Relaxed surfaces of YRuO3 (Pnma)

Miller indices refer to the conventional cell with roughly a = 5.8 Å, b = 7.5 Å, c = 5.1 Å. A slab's termination, or an adsorbate's site, needn't be the most stable one. Unless it was free, the lattice is the bulk crystal's, which may come from another functional.

A (121) slab with OH added as an adsorbate (1 H, 37 O, 12 Ru and 12 Y atoms, net moment 3 μB), relaxed in r2SCAN with the first 19 atoms held:
62
Lattice="7.8407 0 0 -1.0295 10.804 0 0 0 23.0164" pbc="T T F"
O 3.988 1.636 6.545
O 6.882 9.1 6.47
O 0.011 3.307 6.669
O 4.162 6.908 6.746
O 2.1 5.058 6.972
Y 2.147 2.735 7.231
Y 5.89 2.705 7.422
Ru -0.471 10.579 7.406
Ru 4.447 0.003 7.534
O 6.456 0.57 7.556
Ru 0.224 5.071 7.572
Ru 4.011 5.21 7.593
O 1.548 9.988 7.709
Y 2.306 7.844 7.814
Y 5.943 7.71 7.885
O 6.032 5.113 8.087
O 0.283 6.998 8.357
O 4.201 9.045 8.526
O 3.763 3.487 8.608
O 1.195 1.326 8.644
O 3.137 6.325 9.219
O 0.77 4.18 9.281
O -0.743 9.419 9.331
O 4.256 0.617 9.439
O 6.36 2.535 9.598
Y 6.419 0.025 9.84
Y 1.211 10.659 10.099
O 5.846 7.1 10.223
Ru 0.496 2.428 10.259
Ru 4.432 2.435 10.277
Ru -0.007 7.816 10.258
Ru 3.912 7.833 10.255
O 1.969 8.546 10.268
Y 6.605 4.994 10.398
Y 2.438 4.823 10.673
O 2.487 2.332 10.917
O 4.601 4.259 11.097
O 0.259 0.671 11.216
O 0.735 6.174 11.303
O 4.668 9.352 11.296
O -0.22 3.529 11.855
O 5.099 1.422 11.964
O 3.629 6.638 11.996
O -0.31 8.657 12.134
O 1.799 10.53 12.393
Y 1.891 7.992 12.627
Y 5.5 7.856 12.708
O 6.264 5.701 12.798
O 2.357 4.321 12.93
Ru 3.831 10.496 12.936
Ru -0.245 10.583 12.927
Ru 4.366 4.866 12.997
Y 2.952 2.175 13.095
Ru 0.367 5.147 13.084
Y 6.76 2.212 13.426
O 5.737 10.625 13.567
O 1.035 1.48 13.838
O 3.663 8.785 13.772
O 4.768 3.269 14.023
O 0.923 6.6 14.024
O -0.206 3.976 14.627
H 6.918 4.456 15.066

A (121) slab with OH added as an adsorbate (1 H, 37 O, 12 Ru and 12 Y atoms, net moment 1 μB), relaxed in r2SCAN with the first 19 atoms held:
62
Lattice="7.8407 0 0 -1.0295 10.804 0 0 0 23.0164" pbc="T T F"
O 3.988 1.636 6.545
O 6.882 9.1 6.47
O 0.011 3.307 6.669
O 4.162 6.908 6.746
O 2.1 5.058 6.972
Y 2.147 2.735 7.231
Y 5.89 2.705 7.422
Ru -0.471 10.579 7.406
Ru 4.447 0.003 7.534
O 6.456 0.57 7.556
Ru 0.224 5.071 7.572
Ru 4.011 5.21 7.593
O 1.548 9.988 7.709
Y 2.306 7.844 7.814
Y 5.943 7.71 7.885
O 6.032 5.113 8.087
O 0.283 6.998 8.357
O 4.201 9.045 8.526
O 3.763 3.487 8.608
O 1.193 1.331 8.629
O 3.135 6.319 9.215
O 0.797 4.191 9.265
O -0.745 9.397 9.324
O 4.262 0.609 9.435
O 6.365 2.551 9.587
Y 6.426 0.015 9.857
Y 1.204 10.66 10.107
Ru 0.496 2.44 10.227
O 5.848 7.084 10.235
Ru 4.44 2.424 10.265
Ru -0.007 7.801 10.254
Ru 3.911 7.823 10.254
O 1.963 8.529 10.257
Y 6.613 4.979 10.396
Y 2.449 4.813 10.674
O 2.496 2.316 10.899
O 0.298 0.689 11.139
O 4.609 4.248 11.091
O 0.727 6.158 11.301
O 4.676 9.327 11.304
O -0.196 3.497 11.84
O 5.127 1.377 11.947
O 3.621 6.61 11.991
O -0.33 8.653 12.184
O 1.824 10.481 12.375
Y 1.895 7.984 12.631
Y 5.48 7.797 12.709
O 6.279 5.66 12.8
O 2.379 4.272 12.932
Ru 4.378 4.832 12.992
Ru -0.209 10.483 13.041
Ru 3.866 10.463 12.963
Y 3.009 2.12 13.055
Ru 0.393 5.11 13.077
Y 6.78 2.164 13.407
O 5.728 10.631 13.665
O 1.092 1.38 13.826
O 3.68 8.749 13.779
O 4.804 3.224 13.992
O 0.95 6.557 14.02
O -0.14 3.908 14.608
H 7.034 4.394 15.106

A (121) slab with O added as an adsorbate (37 O, 12 Ru and 12 Y atoms, net moment 2 μB), relaxed in r2SCAN with the first 19 atoms held:
61
Lattice="7.8407 0 0 -1.0295 10.804 0 0 0 23.0164" pbc="T T F"
O 3.988 1.636 6.545
O 6.882 9.1 6.47
O 0.011 3.307 6.669
O 4.162 6.908 6.746
O 2.1 5.058 6.972
Y 2.147 2.735 7.231
Y 5.89 2.705 7.422
Ru -0.471 10.579 7.406
Ru 4.447 0.003 7.534
O 6.456 0.57 7.556
Ru 0.224 5.071 7.572
Ru 4.011 5.21 7.593
O 1.548 9.988 7.709
Y 2.306 7.844 7.814
Y 5.943 7.71 7.885
O 6.032 5.113 8.087
O 0.283 6.998 8.357
O 4.201 9.045 8.526
O 3.763 3.487 8.608
O 1.196 1.328 8.643
O 3.142 6.332 9.219
O 0.764 4.179 9.283
O -0.748 9.415 9.328
O 4.253 0.62 9.441
O 6.356 2.531 9.598
Y 6.416 0.024 9.841
Y 1.207 10.658 10.093
O 5.848 7.098 10.234
Ru 0.487 2.424 10.263
Ru 4.43 2.44 10.278
Ru -0.007 7.814 10.257
Ru 3.917 7.839 10.259
O 1.969 8.546 10.265
Y 6.615 4.993 10.407
Y 2.428 4.836 10.657
O 2.482 2.35 10.916
O 4.587 4.271 11.086
O 0.266 0.659 11.205
O 0.705 6.167 11.31
O 4.671 9.355 11.304
O -0.248 3.503 11.857
O 5.097 1.436 11.972
O 3.63 6.652 12.001
O -0.325 8.66 12.134
O 1.786 10.542 12.385
Y 1.875 8.001 12.621
Y 5.488 7.866 12.73
O 6.256 5.688 12.814
O 2.306 4.35 12.923
Ru 3.821 10.512 12.94
Ru -0.268 10.587 12.927
Ru 4.364 4.88 12.984
Y 2.924 2.169 13.084
Ru 0.347 5.096 13.168
Y 6.744 2.245 13.482
O 5.718 10.642 13.578
O 1.02 1.475 13.849
O 3.645 8.799 13.769
O 4.712 3.285 13.997
O 0.885 6.619 14.013
O -0.138 4.007 14.512

A (121) slab with O2H added as an adsorbate (1 H, 38 O, 12 Ru and 12 Y atoms, net moment 3 μB), relaxed in r2SCAN with the first 19 atoms held:
63
Lattice="7.8407 0 0 -1.0295 10.804 0 0 0 23.0164" pbc="T T F"
O 3.988 1.636 6.545
O 6.882 9.1 6.47
O 0.011 3.307 6.669
O 4.162 6.908 6.746
O 2.1 5.058 6.972
Y 2.147 2.735 7.231
Y 5.89 2.705 7.422
Ru -0.471 10.579 7.406
Ru 4.447 0.003 7.534
O 6.456 0.57 7.556
Ru 0.224 5.071 7.572
Ru 4.011 5.21 7.593
O 1.548 9.988 7.709
Y 2.306 7.844 7.814
Y 5.943 7.71 7.885
O 6.032 5.113 8.087
O 0.283 6.998 8.357
O 4.201 9.045 8.526
O 3.763 3.487 8.608
O 1.196 1.328 8.644
O 3.145 6.336 9.216
O 0.759 4.179 9.288
O -0.743 9.418 9.328
O 4.253 0.613 9.445
O 6.352 2.528 9.603
Y 6.413 0.02 9.832
Y 1.209 10.662 10.101
O 5.848 7.1 10.226
Ru 0.491 2.42 10.269
Ru 4.421 2.435 10.283
Ru -0.008 7.816 10.253
Ru 3.916 7.842 10.258
O 1.969 8.548 10.266
Y 6.609 4.99 10.409
Y 2.44 4.827 10.645
O 2.48 2.323 10.933
O 4.593 4.264 11.087
O 0.249 0.659 11.209
O 0.726 6.175 11.302
O 4.672 9.358 11.304
O -0.23 3.515 11.871
O 5.06 1.445 11.993
O 3.628 6.644 11.987
O -0.323 8.647 12.14
O 1.772 10.517 12.404
Y 1.878 7.98 12.628
Y 5.489 7.841 12.712
O 6.26 5.684 12.797
O 2.351 4.345 12.891
Ru 3.802 10.501 12.936
Ru -0.276 10.578 12.915
Ru 4.378 4.877 12.985
Y 2.913 2.203 13.132
Ru 0.389 5.128 13.09
Y 6.722 2.228 13.452
O 5.702 10.673 13.564
O 0.99 1.472 13.822
O 3.655 8.785 13.767
O 4.754 3.294 14.03
O 0.905 6.598 14.048
O -0.067 4.039 14.648
O 1.101 3.686 15.463
H 1.305 4.565 15.823

A (121) slab with O2H added as an adsorbate (1 H, 38 O, 12 Ru and 12 Y atoms, net moment 3 μB), relaxed in r2SCAN with the first 19 atoms held:
63
Lattice="7.8407 0 0 -1.0295 10.804 0 0 0 23.0164" pbc="T T F"
O 3.988 1.636 6.545
O 6.882 9.1 6.47
O 0.011 3.307 6.669
O 4.162 6.908 6.746
O 2.1 5.058 6.972
Y 2.147 2.735 7.231
Y 5.89 2.705 7.422
Ru -0.471 10.579 7.406
Ru 4.447 0.003 7.534
O 6.456 0.57 7.556
Ru 0.224 5.071 7.572
Ru 4.011 5.21 7.593
O 1.548 9.988 7.709
Y 2.306 7.844 7.814
Y 5.943 7.71 7.885
O 6.032 5.113 8.087
O 0.283 6.998 8.357
O 4.201 9.045 8.526
O 3.763 3.487 8.608
O 1.196 1.328 8.647
O 3.135 6.325 9.224
O 0.769 4.181 9.281
O -0.739 9.427 9.332
O 4.252 0.617 9.439
O 6.358 2.531 9.596
Y 6.415 0.024 9.837
Y 1.206 10.663 10.101
O 5.849 7.107 10.199
Ru 0.494 2.432 10.26
Ru 4.428 2.437 10.275
Ru -0.004 7.821 10.254
Ru 3.917 7.833 10.255
O 1.974 8.552 10.272
Y 6.605 5.004 10.402
Y 2.423 4.828 10.682
O 2.484 2.336 10.924
O 4.594 4.258 11.091
O 0.243 0.681 11.224
O 0.725 6.182 11.3
O 4.679 9.346 11.299
O -0.224 3.533 11.85
O 5.098 1.423 11.96
O 3.641 6.654 12.001
O -0.299 8.661 12.135
O 1.81 10.539 12.401
Y 1.896 7.997 12.628
O 6.259 5.717 12.745
Y 5.516 7.881 12.736
O 2.364 4.332 12.946
Ru 3.832 10.494 12.936
Ru -0.225 10.586 12.924
Ru 4.364 4.904 12.976
Y 2.973 2.195 13.1
Ru 0.338 5.161 13.116
Y 6.779 2.179 13.381
O 5.748 10.602 13.55
O 1.05 1.503 13.824
O 3.665 8.792 13.78
O 4.827 3.291 14.01
O 0.931 6.615 14.026
O -0.183 4.002 14.616
H 5.849 4.198 15.167
O 6.68 4.619 15.497

A (121) slab with OH added as an adsorbate (1 H, 37 O, 12 Ru and 12 Y atoms, net moment 3 μB), relaxed in r2SCAN with the first 19 atoms held:
62
Lattice="7.8407 0 0 -1.0295 10.804 0 0 0 23.0164" pbc="T T F"
O 3.988 1.636 6.545
O 6.882 9.1 6.47
O 0.011 3.307 6.669
O 4.162 6.908 6.746
O 2.1 5.058 6.972
Y 2.147 2.735 7.231
Y 5.89 2.705 7.422
Ru -0.471 10.579 7.406
Ru 4.447 0.003 7.534
O 6.456 0.57 7.556
Ru 0.224 5.071 7.572
Ru 4.011 5.21 7.593
O 1.548 9.988 7.709
Y 2.306 7.844 7.814
Y 5.943 7.71 7.885
O 6.032 5.113 8.087
O 0.283 6.998 8.357
O 4.201 9.045 8.526
O 3.763 3.487 8.608
O 1.192 1.323 8.646
O 3.129 6.321 9.218
O 0.8 4.178 9.273
O -0.746 9.441 9.319
O 4.251 0.612 9.425
O 6.369 2.544 9.589
Y 6.423 0.03 9.853
Y 1.202 10.648 10.093
Ru 0.507 2.439 10.233
O 5.844 7.096 10.242
Ru 0.002 7.823 10.24
Ru 4.432 2.429 10.25
Ru 3.89 7.826 10.269
O 1.967 8.55 10.289
Y 6.629 5.006 10.422
Y 2.44 4.862 10.711
O 2.495 2.336 10.901
O 4.609 4.246 11.086
O 0.71 6.217 11.216
O 0.231 0.702 11.276
O 4.686 9.325 11.287
O 5.129 1.337 11.886
O -0.172 3.502 11.853
O 3.591 6.617 12.026
O -0.299 8.68 12.09
O 1.868 10.572 12.367
Y 5.527 7.789 12.671
O 6.277 5.645 12.801
Y 1.812 7.974 12.835
Ru 3.868 10.418 12.924
O 2.401 4.245 12.988
Ru 4.406 4.843 12.983
Ru -0.124 10.525 12.973
Y 3.046 2.125 13.051
Ru 0.454 5.022 13.119
Y 6.751 2.056 13.253
O 5.775 10.567 13.548
O 1.079 1.458 13.801
O 3.728 8.736 13.78
O 4.921 3.19 13.924
O 0.923 6.454 14.121
O 0.673 9.436 14.432
H 0.084 9.183 15.149

A (121) slab with OH added as an adsorbate (1 H, 37 O, 12 Ru and 12 Y atoms, net moment 1 μB), relaxed in r2SCAN with the first 19 atoms held:
62
Lattice="7.8407 0 0 -1.0295 10.804 0 0 0 23.0164" pbc="T T F"
O 3.988 1.636 6.545
O 6.882 9.1 6.47
O 0.011 3.307 6.669
O 4.162 6.908 6.746
O 2.1 5.058 6.972
Y 2.147 2.735 7.231
Y 5.89 2.705 7.422
Ru -0.471 10.579 7.406
Ru 4.447 0.003 7.534
O 6.456 0.57 7.556
Ru 0.224 5.071 7.572
Ru 4.011 5.21 7.593
O 1.548 9.988 7.709
Y 2.306 7.844 7.814
Y 5.943 7.71 7.885
O 6.032 5.113 8.087
O 0.283 6.998 8.357
O 4.201 9.045 8.526
O 3.763 3.487 8.608
O 1.193 1.324 8.643
O 3.128 6.328 9.218
O 0.801 4.175 9.268
O -0.75 9.431 9.319
O 4.257 0.61 9.43
O 6.37 2.54 9.588
Y 6.427 0.022 9.853
Y 1.205 10.642 10.076
Ru 0.51 2.442 10.232
O 5.837 7.09 10.243
Ru 4.435 2.43 10.254
Ru -0.006 7.817 10.252
Ru 3.892 7.828 10.277
O 1.965 8.55 10.315
Y 6.627 5.007 10.418
Y 2.445 4.858 10.698
O 2.498 2.347 10.9
O 4.609 4.251 11.085
O 0.276 0.691 11.241
O 0.709 6.208 11.221
O 4.7 9.316 11.305
O -0.187 3.497 11.841
O 5.119 1.335 11.889
O 3.592 6.619 12.034
O -0.321 8.621 12.109
O 1.773 10.597 12.381
Y 5.51 7.763 12.708
O 6.272 5.631 12.81
Y 1.774 7.943 12.832
Ru 3.832 10.424 12.893
O 2.393 4.248 12.969
Ru 4.399 4.83 12.989
Ru -0.208 10.499 12.96
Y 2.967 2.124 13.071
Ru 0.458 5.001 13.119
Y 6.741 2.107 13.282
O 5.779 10.599 13.501
O 1.024 1.502 13.847
O 3.675 8.774 13.777
O 4.877 3.188 13.95
O 0.955 6.406 14.136
O 0.478 9.333 14.413
H 0.807 9.835 15.166

A (121) slab with O added as an adsorbate (37 O, 12 Ru and 12 Y atoms, net moment 0.5 μB), relaxed in r2SCAN with the first 19 atoms held:
61
Lattice="7.8407 0 0 -1.0295 10.804 0 0 0 23.0164" pbc="T T F"
O 3.988 1.636 6.545
O 6.882 9.1 6.47
O 0.011 3.307 6.669
O 4.162 6.908 6.746
O 2.1 5.058 6.972
Y 2.147 2.735 7.231
Y 5.89 2.705 7.422
Ru -0.471 10.579 7.406
Ru 4.447 0.003 7.534
O 6.456 0.57 7.556
Ru 0.224 5.071 7.572
Ru 4.011 5.21 7.593
O 1.548 9.988 7.709
Y 2.306 7.844 7.814
Y 5.943 7.71 7.885
O 6.032 5.113 8.087
O 0.283 6.998 8.357
O 4.201 9.045 8.526
O 3.763 3.487 8.608
O 1.198 1.318 8.644
O 3.145 6.324 9.217
O 0.818 4.168 9.264
O -0.742 9.417 9.31
O 4.269 0.61 9.43
O 6.378 2.554 9.586
Y 6.437 0.027 9.888
Y 1.213 10.654 10.113
Ru 0.515 2.433 10.226
O 5.878 7.114 10.205
Ru 0.008 7.809 10.248
Ru 4.444 2.429 10.253
Ru 3.904 7.828 10.284
O 1.944 8.507 10.28
Y 6.627 4.991 10.419
Y 2.448 4.853 10.697
O 2.507 2.338 10.894
O 4.612 4.256 11.083
O 0.289 0.696 11.25
O 0.708 6.203 11.185
O 4.694 9.304 11.321
O -0.157 3.514 11.827
O 5.178 1.354 11.881
O 3.619 6.658 12.043
O -0.329 8.595 12.042
O 1.863 10.569 12.312
O 6.276 5.66 12.783
Y 5.528 7.806 12.782
Y 1.789 8.053 12.912
Ru 3.898 10.463 12.941
O 2.397 4.253 12.957
Ru 4.398 4.854 12.979
Y 2.979 2.088 13.066
Ru 0.477 5.036 13.098
Ru -0.157 10.499 13.057
Y 6.759 2.14 13.313
O 5.747 10.727 13.619
O 1.028 1.538 13.826
O 3.719 8.798 13.822
O 4.859 3.226 13.931
O 0.951 6.446 14.115
O 0.479 9.433 14.338

A (121) slab with O added as an adsorbate (37 O, 12 Ru and 12 Y atoms, net moment 3.9 μB), relaxed in r2SCAN with the first 19 atoms held:
61
Lattice="7.8407 0 0 -1.0295 10.804 0 0 0 23.0164" pbc="T T F"
O 3.988 1.636 6.545
O 6.882 9.1 6.47
O 0.011 3.307 6.669
O 4.162 6.908 6.746
O 2.1 5.058 6.972
Y 2.147 2.735 7.231
Y 5.89 2.705 7.422
Ru -0.471 10.579 7.406
Ru 4.447 0.003 7.534
O 6.456 0.57 7.556
Ru 0.224 5.071 7.572
Ru 4.011 5.21 7.593
O 1.548 9.988 7.709
Y 2.306 7.844 7.814
Y 5.943 7.71 7.885
O 6.032 5.113 8.087
O 0.283 6.998 8.357
O 4.201 9.045 8.526
O 3.763 3.487 8.608
O 1.194 1.323 8.645
O 3.133 6.325 9.218
O 0.808 4.175 9.269
O -0.749 9.425 9.308
O 4.257 0.608 9.43
O 6.369 2.544 9.587
Y 6.433 0.023 9.865
Y 1.199 10.645 10.092
Ru 0.508 2.438 10.229
O 5.849 7.095 10.226
Ru -0.002 7.815 10.243
Ru 4.435 2.428 10.251
Ru 3.895 7.825 10.276
O 1.961 8.541 10.296
Y 6.626 5.004 10.419
Y 2.445 4.859 10.705
O 2.5 2.352 10.899
O 4.61 4.252 11.084
O 0.287 0.683 11.243
O 0.712 6.213 11.218
O 4.698 9.308 11.304
O -0.176 3.49 11.842
O 5.126 1.326 11.879
O 3.6 6.633 12.04
O -0.316 8.629 12.064
O 1.827 10.604 12.37
Y 5.522 7.792 12.73
O 6.268 5.644 12.79
Y 1.763 7.953 12.862
Ru 3.829 10.421 12.902
O 2.389 4.251 12.979
Ru 4.396 4.845 12.983
Y 2.992 2.127 13.064
Ru 0.444 5.006 13.118
Ru -0.148 10.469 13.057
Y 6.739 2.076 13.272
O 5.752 10.598 13.528
O 1.033 1.472 13.816
O 3.677 8.77 13.78
O 4.886 3.19 13.918
O 0.915 6.42 14.135
O 0.48 9.407 14.344

A (121) slab with O added as an adsorbate (37 O, 12 Ru and 12 Y atoms, net moment 2 μB), relaxed in r2SCAN with the first 19 atoms held:
61
Lattice="7.8407 0 0 -1.0295 10.804 0 0 0 23.0164" pbc="T T F"
O 3.988 1.636 6.545
O 6.882 9.1 6.47
O 0.011 3.307 6.669
O 4.162 6.908 6.746
O 2.1 5.058 6.972
Y 2.147 2.735 7.231
Y 5.89 2.705 7.422
Ru -0.471 10.579 7.406
Ru 4.447 0.003 7.534
O 6.456 0.57 7.556
Ru 0.224 5.071 7.572
Ru 4.011 5.21 7.593
O 1.548 9.988 7.709
Y 2.306 7.844 7.814
Y 5.943 7.71 7.885
O 6.032 5.113 8.087
O 0.283 6.998 8.357
O 4.201 9.045 8.526
O 3.763 3.487 8.608
O 1.194 1.322 8.645
O 3.158 6.351 9.223
O 0.816 4.175 9.255
O -0.746 9.449 9.318
O 4.269 0.628 9.427
O 6.382 2.551 9.59
Y 6.451 0.046 9.878
Y 1.209 10.645 10.107
Ru 0.518 2.445 10.225
O 5.855 7.118 10.218
Ru 0.015 7.831 10.233
Ru 4.45 2.435 10.261
Ru 3.915 7.844 10.301
O 1.987 8.549 10.292
Y 6.656 5.04 10.404
Y 2.441 4.852 10.662
O 2.508 2.358 10.894
O 4.635 4.265 11.084
O 0.738 6.219 11.178
O 0.277 0.729 11.279
O 4.686 9.332 11.306
O -0.141 3.547 11.821
O 5.18 1.386 11.91
O 3.663 6.634 12.011
O -0.318 8.657 12.06
O 1.882 10.598 12.304
O 6.303 5.699 12.787
Y 5.598 7.854 12.752
Y 1.784 8.091 12.849
O 2.423 4.282 12.936
Ru 4.4 4.921 12.947
Ru 3.914 10.481 12.96
Y 2.99 2.102 13.05
Ru 0.491 5.068 13.09
Ru -0.126 10.53 13.069
Y 6.815 2.148 13.286
O 5.768 10.735 13.634
O 1.055 1.584 13.841
O 3.739 8.791 13.781
O 4.904 3.337 13.864
O 0.98 6.484 14.09
O 0.544 9.478 14.342

A (121) slab (36 O, 12 Ru and 12 Y atoms, net moment 2 μB), relaxed in r2SCAN with the first 19 atoms held:
60
Lattice="7.8407 0 0 -1.0295 10.804 0 0 0 23.0164" pbc="T T F"
O 3.988 1.636 6.545
O 6.882 9.1 6.47
O 0.011 3.307 6.669
O 4.162 6.908 6.746
O 2.1 5.058 6.972
Y 2.147 2.735 7.231
Y 5.89 2.705 7.422
Ru -0.471 10.579 7.406
Ru 4.447 0.003 7.534
O 6.456 0.57 7.556
Ru 0.224 5.071 7.572
Ru 4.011 5.21 7.593
O 1.548 9.988 7.709
Y 2.306 7.844 7.814
Y 5.943 7.71 7.885
O 6.032 5.113 8.087
O 0.283 6.998 8.357
O 4.201 9.045 8.526
O 3.763 3.487 8.608
O 1.192 1.325 8.634
O 3.135 6.315 9.213
O 0.821 4.17 9.251
O -0.752 9.413 9.325
O 4.244 0.593 9.425
O 6.368 2.549 9.587
Y 5.382 10.802 9.853
Y 1.181 10.646 10.109
Ru 0.506 2.434 10.224
Ru 4.436 2.404 10.248
O 5.855 7.071 10.245
Ru 0 7.802 10.254
Ru 3.919 7.809 10.26
O 1.978 8.537 10.267
Y 6.643 4.98 10.415
Y 2.467 4.811 10.677
O 2.498 2.294 10.9
O 4.628 4.219 11.083
O 0.249 0.704 11.182
O 0.749 6.191 11.192
O 4.712 9.289 11.316
O 5.106 1.287 11.886
O -0.155 3.48 11.864
O 3.633 6.566 11.993
O -0.307 8.636 12.197
O 1.822 10.481 12.403
Y 1.893 7.908 12.633
Y 5.514 7.745 12.718
O 6.296 5.616 12.799
Ru 3.836 10.375 12.936
Y 3.029 2.082 13.05
O 2.423 4.215 12.971
Ru 4.425 4.795 12.981
Ru 0.477 5.022 13.106
Ru -0.188 10.454 13.063
Y 6.735 2.012 13.239
O 5.73 10.542 13.626
O 1.07 1.39 13.844
O 3.675 8.687 13.784
O 4.916 3.143 13.927
O 0.967 6.5 14.038

A (121) slab with O2H added as an adsorbate (1 H, 38 O, 12 Ru and 12 Y atoms, net moment 5 μB), relaxed in r2SCAN with the first 19 atoms held:
63
Lattice="7.8407 0 0 -1.0295 10.804 0 0 0 23.0164" pbc="T T F"
O 3.988 1.636 6.545
O 6.882 9.1 6.47
O 0.011 3.307 6.669
O 4.162 6.908 6.746
O 2.1 5.058 6.972
Y 2.147 2.735 7.231
Y 5.89 2.705 7.422
Ru -0.471 10.579 7.406
Ru 4.447 0.003 7.534
O 6.456 0.57 7.556
Ru 0.224 5.071 7.572
Ru 4.011 5.21 7.593
O 1.548 9.988 7.709
Y 2.306 7.844 7.814
Y 5.943 7.71 7.885
O 6.032 5.113 8.087
O 0.283 6.998 8.357
O 4.201 9.045 8.526
O 3.763 3.487 8.608
O 1.198 1.327 8.645
O 3.167 6.368 9.224
O 0.828 4.177 9.271
O -0.744 9.42 9.3
O 4.31 0.614 9.435
O 6.402 2.558 9.588
Y 6.476 0.06 9.888
Y 1.249 10.665 10.088
O 5.919 7.143 10.246
Ru 0.041 7.82 10.228
O 1.965 8.521 10.188
Ru 0.54 2.442 10.251
Ru 4.466 2.44 10.257
Ru 3.935 7.861 10.278
Y 6.667 5.008 10.429
Y 2.48 4.842 10.674
O 2.54 2.329 10.911
O 4.642 4.293 11.057
O 0.352 0.676 11.224
O 0.78 6.23 11.195
O 4.709 9.362 11.36
O 5.205 1.362 11.891
O -0.143 3.495 11.865
O 3.69 6.737 11.963
O -0.235 8.63 12.027
O 1.936 10.519 12.267
O 6.346 5.713 12.758
Y 5.648 7.847 12.781
O 2.463 4.307 12.941
Ru 4.462 4.95 12.941
Y 1.839 8.015 12.882
Ru 3.924 10.415 12.892
Ru -0.065 10.499 13.026
Y 3.067 2.13 13.136
Ru 0.514 5.037 13.097
Y 6.76 2.078 13.373
O 5.819 10.623 13.551
O 1.072 1.518 13.804
O 3.785 8.76 13.788
O 4.975 3.386 13.867
O 0.981 6.456 14.114
O 0.581 9.442 14.322
O 4.352 0.763 14.481
H 3.94 0.152 15.105

A (121) slab with O2H added as an adsorbate (1 H, 38 O, 12 Ru and 12 Y atoms, net moment 1 μB), relaxed in r2SCAN with the first 19 atoms held:
63
Lattice="7.8407 0 0 -1.0295 10.804 0 0 0 23.0164" pbc="T T F"
O 3.988 1.636 6.545
O 6.882 9.1 6.47
O 0.011 3.307 6.669
O 4.162 6.908 6.746
O 2.1 5.058 6.972
Y 2.147 2.735 7.231
Y 5.89 2.705 7.422
Ru -0.471 10.579 7.406
Ru 4.447 0.003 7.534
O 6.456 0.57 7.556
Ru 0.224 5.071 7.572
Ru 4.011 5.21 7.593
O 1.548 9.988 7.709
Y 2.306 7.844 7.814
Y 5.943 7.71 7.885
O 6.032 5.113 8.087
O 0.283 6.998 8.357
O 4.201 9.045 8.526
O 3.763 3.487 8.608
O 1.2 1.314 8.648
O 3.139 6.329 9.218
O 0.807 4.163 9.263
O -0.745 9.433 9.32
O 4.246 0.596 9.434
O 6.363 2.538 9.59
Y 6.434 0.031 9.851
Y 1.185 10.641 10.125
Ru 0.509 2.424 10.227
O 5.85 7.092 10.249
Ru 0.003 7.818 10.249
Ru 4.42 2.414 10.255
Ru 3.904 7.824 10.271
O 1.977 8.554 10.315
Y 6.629 4.996 10.403
Y 2.449 4.837 10.679
O 2.491 2.297 10.913
O 4.611 4.234 11.079
O 0.722 6.202 11.204
O 0.269 0.683 11.25
O 4.691 9.331 11.291
O -0.174 3.503 11.823
O 5.063 1.354 11.906
O 3.606 6.589 11.995
O -0.299 8.637 12.127
O 1.825 10.516 12.491
Y 5.564 7.759 12.681
Y 1.838 7.923 12.734
O 6.273 5.611 12.802
Ru 3.82 10.412 12.911
O 2.385 4.248 12.952
Ru 4.392 4.825 12.977
Y 2.944 2.115 13.098
Ru 0.455 5.005 13.104
Ru -0.24 10.543 13.063
Y 6.698 2.146 13.271
O 5.619 10.7 13.521
O 3.746 8.706 13.724
O 0.969 1.561 13.834
O 4.83 3.198 13.973
O 0.935 6.434 14.111
O -0.127 9.558 14.668
O 1.219 8.96 14.9
H 0.958 8.131 15.339

A (121) slab with O2H added as an adsorbate (1 H, 38 O, 12 Ru and 12 Y atoms, net moment 0.9 μB), relaxed in r2SCAN with the first 19 atoms held:
63
Lattice="7.8407 0 0 -1.0295 10.804 0 0 0 23.0164" pbc="T T F"
O 3.988 1.636 6.545
O 6.882 9.1 6.47
O 0.011 3.307 6.669
O 4.162 6.908 6.746
O 2.1 5.058 6.972
Y 2.147 2.735 7.231
Y 5.89 2.705 7.422
Ru -0.471 10.579 7.406
Ru 4.447 0.003 7.534
O 6.456 0.57 7.556
Ru 0.224 5.071 7.572
Ru 4.011 5.21 7.593
O 1.548 9.988 7.709
Y 2.306 7.844 7.814
Y 5.943 7.71 7.885
O 6.032 5.113 8.087
O 0.283 6.998 8.357
O 4.201 9.045 8.526
O 3.763 3.487 8.608
O 1.198 1.322 8.642
O 3.133 6.324 9.217
O 0.807 4.168 9.263
O -0.747 9.425 9.32
O 4.258 0.608 9.43
O 6.371 2.543 9.588
Y 6.434 0.025 9.855
Y 1.205 10.643 10.085
Ru 0.514 2.435 10.231
O 5.846 7.092 10.243
Ru 4.434 2.426 10.256
Ru -0.007 7.812 10.26
Ru 3.895 7.824 10.273
O 1.963 8.539 10.306
Y 6.627 4.996 10.416
Y 2.447 4.846 10.695
O 2.501 2.34 10.908
O 4.611 4.245 11.086
O 0.282 0.688 11.23
O 0.709 6.199 11.206
O 4.694 9.317 11.293
O -0.175 3.498 11.84
O 5.131 1.349 11.888
O 3.592 6.613 12.018
O -0.307 8.601 12.127
O 1.82 10.594 12.371
Y 5.52 7.768 12.701
O 6.266 5.627 12.798
Y 1.806 7.952 12.8
Ru 3.843 10.437 12.902
O 2.386 4.254 12.97
Ru 4.392 4.828 12.985
Ru -0.195 10.521 12.969
Y 2.939 2.111 13.098
Ru 0.455 5.018 13.115
Y 6.737 2.127 13.297
O 5.74 10.631 13.492
O 3.688 8.761 13.754
O 0.993 1.555 13.911
O 4.848 3.191 13.954
O 0.927 6.452 14.108
O 0.511 9.505 14.439
H 1.714 0.311 15.398
O 1.264 10.324 15.377
